Relaxed structures from a DFT study of these cases:
- MoO2Cl2 adsorbed on a full inhibitor layer of ethanol (bound by EtOH → C2H5O* + ½ H2; 5.9 per nm²) on bare Mo(110)
- the reaction MoO2Cl2 → MoO2Cl* + Cl* at a full inhibitor layer of ethanol (bound by EtOH → C2H5O* + ½ H2; 5.9 per nm²) on bare Mo(110)
- the reaction MoO2Cl2 → MoOCl2* + O* at a full inhibitor layer of ethanol (bound by EtOH → C2H5O* + ½ H2; 5.9 per nm²) on bare Mo(110)
- the reaction MoO2Cl2 → MoO2Cl2* (between the inhibitors) at a full inhibitor layer of ethanol (bound by EtOH → C2H5O* + ½ H2; 5.9 per nm²) on bare Mo(110)
- the reaction [C2H5O]* + MoO2Cl2 → Cl* + [C2H5O]MoO2Cl* at a full inhibitor layer of ethanol (bound by EtOH → C2H5O* + ½ H2; 5.9 per nm²) on bare Mo(110)
- MoO2Cl2 adsorbed on a full inhibitor layer of ethanol (bound by EtOH → C2H5O* + ½ H2; 5.9 per nm²), less one molecule per cell, on bare Mo(110)
- the reaction MoO2Cl2 → MoO2Cl* + Cl* at a full inhibitor layer of ethanol (bound by EtOH → C2H5O* + ½ H2; 5.9 per nm²), less one molecule per cell, on bare Mo(110)

They can include metastable forms and reference structures, such as a clean host or a free molecule. Learned potentials proposed many of the starting structures, and made any amorphous part.

A slab (C16Cl2H40Mo89O10, net moment 0.8 μB), relaxed in r2SCAN+rVV10 with the first 44 atoms held:
157
Lattice="12.9631 0 0 -6.1003 11.8623 0 0 0 27.5" pbc="T T F"
Mo 6.482 0 6
Mo 9.15 0.539 6
Mo 11.819 1.078 6
Mo 1.525 1.618 6
Mo 4.194 2.157 6
Mo 6.863 2.696 6
Mo 9.532 3.235 6
Mo -0.762 3.774 6
Mo 1.906 4.314 6
Mo 4.575 4.853 6
Mo 7.244 5.392 6
Mo -3.05 5.931 6
Mo -0.381 6.47 6
Mo 2.288 7.01 6
Mo 4.957 7.549 6
Mo 7.625 8.088 6
Mo -2.669 8.627 6
Mo 0 9.166 6
Mo 2.669 9.706 6
Mo 5.338 10.245 6
Mo -4.957 10.784 6
Mo -2.288 11.323 6
Mo 0 0 8.223
Mo 2.669 0.539 8.223
Mo 5.338 1.078 8.223
Mo 8.007 1.618 8.223
Mo 10.676 2.157 8.223
Mo 0.381 2.696 8.223
Mo 3.05 3.235 8.223
Mo 5.719 3.774 8.223
Mo 8.388 4.314 8.223
Mo -1.906 4.853 8.223
Mo 0.763 5.392 8.223
Mo 3.431 5.931 8.223
Mo 6.1 6.47 8.223
Mo 8.769 7.01 8.223
Mo -1.525 7.549 8.223
Mo 1.144 8.088 8.223
Mo 3.813 8.627 8.223
Mo 6.482 9.166 8.223
Mo -3.813 9.706 8.223
Mo -1.144 10.245 8.223
Mo 1.525 10.784 8.223
Mo 4.194 11.323 8.223
Mo 1.539 1.601 10.422
Mo 4.185 2.171 10.444
Mo 6.828 2.718 10.399
Mo 9.518 3.218 10.412
Mo 1.885 4.305 10.442
Mo 4.548 4.892 10.434
Mo 9.908 5.92 10.431
Mo -2.682 8.617 10.427
Mo 5.347 10.221 10.439
Mo 6.509 0.021 10.507
Mo 9.153 0.532 10.482
Mo 11.812 1.044 10.467
Mo -0.764 3.76 10.468
Mo 7.263 5.405 10.452
Mo -0.395 6.459 10.473
Mo 2.273 7.008 10.468
Mo 4.955 7.552 10.482
Mo 7.631 8.055 10.501
Mo 0.019 9.18 10.473
Mo 2.69 9.726 10.46
Mo -4.971 10.751 10.457
Mo -2.241 11.352 10.469
Mo 5.7 3.757 12.498
Mo 0.073 0.103 12.62
Mo 2.587 0.504 12.572
Mo 7.936 1.782 12.619
Mo 0.323 2.7 12.624
Mo 3.078 3.234 12.611
Mo 8.397 4.439 12.586
Mo -1.955 4.768 12.598
Mo 3.366 5.797 12.621
Mo -1.545 7.482 12.601
Mo 1.181 8.117 12.568
Mo 3.841 8.471 12.627
Mo -3.709 9.767 12.574
Mo -1.176 10.211 12.581
Mo 10.625 2.13 12.68
Mo 0.801 5.417 12.735
Mo 6.065 6.429 12.726
Mo 8.834 7.079 12.708
Mo 6.473 9.2 12.704
Mo 4.235 11.164 12.672
Mo 5.318 1.089 12.806
Mo 1.608 10.761 12.756
O 3.506 1.62 14.1
O -0.372 4.236 14.066
O 7.712 5.863 14.113
O 4.43 6.839 14.138
O 0.033 7.105 14.059
O 8.179 8.721 14.078
O 5.902 10.854 14.123
O -0.168 11.282 14.121
O 2.932 10.926 14.376
O 10.694 1.994 14.643
Cl 6.343 2.561 14.588
Mo 9.145 0.944 14.663
C 3.04 1.438 15.449
H 1.959 1.562 15.399
C -0.177 7.535 15.414
H -0.404 8.6 15.368
H -2.516 8.986 15.408
H 9.159 4.024 15.541
C -0.587 4.234 15.495
C 7.746 5.648 15.536
C 4.277 6.438 15.51
C -4.639 9.085 15.461
H -4.721 10.173 15.505
C -0.457 11.203 15.538
H 9.89 5.629 15.62
H 3.252 6.085 15.635
H -1.392 10.645 15.634
C 5.718 10.899 15.56
H 3.237 0.401 15.741
H -1.45 3.594 15.683
H 4.939 5.584 15.681
H 12.296 1.099 15.795
H 1.534 4.183 15.84
H 6.913 4.984 15.783
H -0.838 5.253 15.775
H -1.071 7.035 15.794
H 1.166 9.803 15.768
H 4.649 11.016 15.752
H 5.467 0.36 15.885
H 1.89 7.788 15.882
H 3.619 3.428 16.009
C 9.047 5.025 15.964
H 7.575 6.612 16.023
C -3.329 8.64 16.048
H 7.487 8.65 16.014
H 5.996 9.923 15.951
H 0.704 0.013 16.126
H -3.267 7.556 16.121
C 12.59 0.143 16.227
H 0.7 2.666 16.198
H 3.986 8.461 16.187
C 0.62 3.748 16.25
H 1.235 6.209 16.346
C 1.018 7.273 16.286
C 0.653 10.568 16.346
C 3.649 2.418 16.426
C 4.581 7.581 16.444
H 5.636 7.853 16.387
H 4.685 2.184 16.669
H 1.392 11.3 16.66
Cl 8.661 1.588 16.935
H -3.211 9.067 17.048
H 9.083 4.929 17.052
H 0.231 10.111 17.245
H 12.338 0.157 17.292
H 0.534 4.028 17.304
H 0.833 7.648 17.295
H 3.067 2.409 17.351
H 4.357 7.297 17.475
